Relaxed structures: Fm-3m NaCl(110) on Cc Cu2GeSe3(010)

2 cells of NaCl(110) on 1 of Cu2GeSe3(010), with [1-12] along [100]; the film is strained by +0.2% and −0.7% in the plane and +0.2% along its normal. The learned potential PET-MAD placed the film on the substrate, for up to three pairs of terminations. DFT then relaxed up to 6 Å on each side of the interface, with the rest of the substrate held and the rest of the film rigid, and the same atoms of each slab alone.

The interface (20 Cl, 16 Cu, 8 Ge, 20 Na and 24 Se atoms), relaxed in r2SCAN+rVV10:
88
Lattice="6.7544 0 0 2.2289 6.4211 0 0 0 56" pbc="T T F"
Se 4.342 0.842 7.145
Se 2.066 3.983 7.239
Ge 4.053 3.005 7.909
Cu 8.474 6.187 8.037
Cu 3.401 0.118 9.239
Cu 7.79 3.293 9.316
Se 5.524 4.112 9.347
Se 1.08 0.874 9.384
Ge 6.646 0.155 11.284
Se 4.372 0.816 11.324
Cu 4.47 3.204 11.31
Se 2.186 4.075 11.309
Cu 3.364 0 13.322
Se 1.094 0.86 13.314
Ge 7.739 3.352 13.338
Se 5.472 4.036 13.312
Cu 6.667 0.034 15.228
Se 4.432 0.865 15.268
Cu 4.404 3.244 15.295
Se 2.169 4.075 15.256
Ge 3.247 0.141 17.185
Se 0.981 0.826 17.211
Cu 7.855 3.211 17.202
Se 5.585 4.07 17.21
Cu 6.741 0 19.213
Se 4.471 0.86 19.205
Ge 4.362 3.352 19.23
Se 2.095 4.036 19.204
Cu 3.29 0.034 21.12
Se 5.546 4.075 21.147
Se 1.054 0.865 21.16
Cu 7.782 3.244 21.187
Ge 6.624 0.141 23.077
Se 4.358 0.826 23.103
Cu 4.478 3.211 23.093
Se 2.208 4.07 23.101
Cu 3.355 0.008 25.102
Se 1.089 0.871 25.097
Ge 7.739 3.366 25.12
Se 5.476 4.048 25.074
Cu 6.665 0.033 27.02
Se 4.458 0.911 27.023
Se 2.183 4.077 27.027
Cu 4.426 3.281 27.064
Cu 7.562 3.119 28.68
Ge 5.42 6.396 28.756
Se 0.978 0.77 29.026
Se 5.42 4.054 29.075
Cl 4.072 0.626 31.027
Cl 1.724 3.761 31.222
Na 6.299 2.209 31.295
Na 3.842 5.295 31.292
Na 2.837 2.182 33.102
Na 7.353 5.351 33.095
Cl 0.608 0.557 33.199
Cl 5.097 3.773 33.201
Cl 3.987 0.561 35.085
Na 6.234 2.169 35.146
Cl 1.723 3.772 35.139
Na 3.967 5.376 35.148
Cl 0.61 0.562 37.103
Na 2.855 2.168 37.103
Cl 5.101 3.773 37.103
Na 7.347 5.378 37.103
Cl 3.987 0.562 39.069
Na 6.233 2.168 39.069
Cl 1.724 3.773 39.069
Na 3.97 5.378 39.069
Cl 0.61 0.562 41.035
Na 2.855 2.168 41.035
Cl 5.101 3.773 41.035
Na 7.347 5.378 41.035
Cl 3.987 0.562 43.001
Na 6.233 2.168 43.001
Cl 1.724 3.773 43.001
Na 3.97 5.378 43.001
Na 2.854 2.17 44.937
Na 7.345 5.38 44.937
Cl 0.612 0.563 44.983
Cl 5.104 3.774 44.983
Cl 3.991 0.567 46.909
Cl 1.729 3.778 46.909
Na 6.239 2.173 47.005
Na 3.976 5.383 47.005
Na 2.86 2.173 48.725
Na 7.352 5.384 48.725
Cl 0.617 0.566 48.926
Cl 5.108 3.776 48.926

The strained slab of Fm-3m NaCl(110) alone (20 Cl and 20 Na atoms), relaxed in r2SCAN+rVV10:
40
Lattice="6.7544 0 0 2.2289 6.4211 0 0 0 32" pbc="T T F"
Cl 3.986 0.569 7.125
Cl 1.73 3.782 7.122
Na 6.234 2.177 7.323
Na 3.962 5.381 7.324
Na 2.86 2.174 9.04
Na 7.346 5.391 9.04
Cl 0.609 0.573 9.144
Cl 5.103 3.78 9.144
Cl 3.991 0.571 11.078
Na 6.234 2.177 11.119
Cl 1.728 3.782 11.072
Na 3.974 5.389 11.119
Cl 0.614 0.572 13.055
Na 2.859 2.177 13.055
Cl 5.105 3.782 13.055
Na 7.351 5.388 13.055
Cl 3.991 0.572 15.021
Na 6.237 2.177 15.021
Cl 1.728 3.782 15.021
Na 3.974 5.388 15.021
Cl 0.614 0.572 16.987
Na 2.859 2.177 16.987
Cl 5.105 3.782 16.987
Na 7.351 5.388 16.987
Cl 3.991 0.572 18.954
Na 6.237 2.177 18.954
Cl 1.728 3.782 18.954
Na 3.974 5.388 18.954
Cl 0.616 0.573 20.936
Na 2.858 2.179 20.889
Cl 5.108 3.783 20.936
Na 7.349 5.39 20.889
Cl 3.995 0.577 22.861
Cl 1.733 3.787 22.861
Na 6.243 2.182 22.957
Na 3.98 5.392 22.957
Na 2.864 2.182 24.677
Na 7.356 5.393 24.677
Cl 0.621 0.575 24.878
Cl 5.112 3.786 24.878
